Computed properties of Cs3K2AuAs2 (R-3m)

The starting structure is a guess, made by putting other elements into another crystal's structure, and relaxing or resizing it with learned potentials.

Structure relaxed by r2SCAN in our DFT code. Also run on that structure: the hybrid HSE06 (our DFT code) and r2SCAN+SOC (our DFT code). Relaxed separately: PBEsol (our DFT code).

Computing times, on virtual CPUs of a shared AMD EPYC server
Method | k-points | One run
r2SCAN (our DFT code) | 5×5×5 | 42 s on 1 CPU
r2SCAN (VASP) | 5×5×5 | not given
PBEsol (our DFT code) | 5×5×5 | 25 s on 1 CPU
r2SCAN+SOC (our DFT code) | 5×5×5 | 43 s on 2 CPUs
HSE06 (our DFT code) | 3×3×3 | 56 s on 1 CPU
HISS (our DFT code) | 3×3×3 | 59 s on 1 CPU
One run is the wall time to compute the 8-atom cell from scratch, at fixed geometry with those k-points, plus any analysis of its bands, orbitals and charges, which differs between methods. Semilocal runs correct the energies, forces and stresses of HSE06 (our DFT code) and HISS (our DFT code) for a coarse k-mesh, and a single run's time leaves them out.

The HSE06 k-mesh is coarse, which can put its gap about 0.1 eV off.

The crystal is trigonal, R-3m (No. 166, hexagonal axes), with a = 6.040 Å, c = 27.733 Å. Its sites are K 6c (0, 0, 0.2860); As 6c (0, 0, 0.4090); Cs 3a (0, 0, 0), 6c (0, 0, 0.1363); Au 3b (0, 0, 1/2).

Property | Method and value
Band gap (eV) | r2SCAN gives 1.39, HSE06 gives 1.56, PBEsol gives 0.97, r2SCAN+SOC gives 1.28
Formation energy (eV/atom) | r2SCAN gives −0.560, PBEsol gives −0.420
Volume per atom (Å³) | r2SCAN gives 36.51, PBEsol gives 35.09
Bulk modulus (GPa) | PBEsol gives 19
Harmonic-mean electron mass (m_e) | r2SCAN gives 0.237, HSE06 gives 0.218, PBEsol gives 0.211, r2SCAN+SOC gives 0.241
Harmonic-mean hole mass (m_e) | r2SCAN+SOC gives 0.98
Shear modulus (GPa) | PBEsol gives 9
Debye temperature from elasticity (K) | PBEsol gives 141
Highest TO phonon at Γ (cm⁻¹) | PBEsol gives 189

In r2SCAN the gap is indirect; the valence edge is mainly As p.

At 0 K, PBEsol finds no imaginary vibration at the zone centre.